Relaxed point defects in Ti9Mg6N16 (P2/m)

Each is one defect in a periodic cell, named by the atoms that it adds and removes. Nearby atoms may have rearranged, and its site needn't be the most stable one. Unless it was free, the lattice is the bulk crystal's, which may come from another functional.

One interstitial Cu atom (CuMg18N48Ti27), relaxed in r2SCAN with the lattice free:
94
Lattice="-0.0846 3.0166 -8.4837 0.0006 9.0492 -0.0002 12.0386 9.0504 -16.975" pbc="T T T"
N 10.546 10.562 -21.171
Ti 11.979 11.996 -21.223
Mg 8.993 12.074 -21.211
N 10.552 13.577 -21.202
Ti 11.991 14.989 -21.229
Mg 9.001 15.082 -21.222
N 10.557 16.598 -21.173
Mg 8.999 18.095 -21.206
N 11.9 12.048 -19.2
N 11.9 15.06 -19.186
Ti 10.571 10.555 -19.056
N 9.017 12.066 -19.055
Mg 7.47 13.576 -19.134
N 9.027 15.084 -19.055
Ti 10.572 16.535 -19.072
N 9.012 18.092 -19.05
N 11.932 18.084 -19.115
Ti 10.572 13.555 -19.032
Ti 9.017 9.052 -17.072
N 10.223 10.549 -17.06
Ti 9.036 12.061 -17.059
N 10.229 13.57 -17.067
N 7.361 10.555 -16.95
Ti 5.946 15.079 -16.969
Ti 9.054 15.082 -17.046
N 7.366 16.589 -16.951
N 10.269 16.592 -17.035
Cu 12.036 17.62 -16.981
N 7.364 13.576 -16.948
Mg 10.582 10.555 -14.961
Mg 10.612 13.557 -14.976
N 6.013 9.043 -14.859
N 8.878 9.043 -14.918
N 6.013 12.059 -14.858
N 8.89 12.063 -14.926
N 6.015 15.078 -14.861
N 8.893 15.075 -14.92
Mg 10.555 16.545 -14.894
Ti 7.523 7.557 -14.831
Ti 7.529 10.558 -14.837
Ti 7.542 13.581 -14.836
N 7.395 7.54 -12.809
N 7.399 10.56 -12.809
N 7.399 13.573 -12.811
N 4.554 7.541 -12.66
Ti 5.972 9.047 -12.727
N 4.559 10.556 -12.662
Ti 5.983 12.06 -12.744
N 4.557 13.575 -12.661
Ti 5.977 15.078 -12.733
Mg 7.548 7.541 -10.655
Mg 7.551 13.568 -10.655
N 5.939 6.028 -10.611
Ti 4.409 7.542 -10.635
N 3.064 9.043 -10.55
N 5.941 9.048 -10.612
Mg 1.402 10.512 -10.567
Ti 4.431 10.564 -10.633
N 3.076 12.062 -10.554
N 5.942 12.062 -10.612
Ti 4.424 13.567 -10.642
Mg 1.37 4.524 -10.519
N 3.061 6.031 -10.549
N 4.593 4.523 -8.52
Ti 6.011 6.028 -8.504
N 4.59 7.541 -8.523
Ti 6.016 9.046 -8.494
N 4.59 10.557 -8.521
N 1.73 4.515 -8.417
Ti 2.916 6.028 -8.417
N 1.727 7.537 -8.404
Ti 2.901 9.047 -8.415
N 1.687 10.56 -8.432
Ti 2.938 12.065 -8.401
N 0.023 2.997 -6.357
Ti 1.378 4.522 -6.429
N 2.932 6.029 -6.416
Ti 1.38 7.512 -6.432
N 2.936 9.052 -6.418
Ti 1.387 10.51 -6.391
N 2.94 12.06 -6.421
Mg 4.488 4.524 -6.332
N 0.054 6.017 -6.295
Mg 4.486 7.538 -6.336
N 0.053 9.028 -6.262
Mg 4.491 10.555 -6.334
Mg 2.95 3.022 -4.259
N 1.394 4.524 -4.299
Mg 2.954 6.029 -4.26
N 1.411 7.548 -4.278
Mg 2.965 9.049 -4.258
N 1.403 10.565 -4.296
Ti -0.021 8.955 -4.24
Mg 1.427 4.505 -2.01
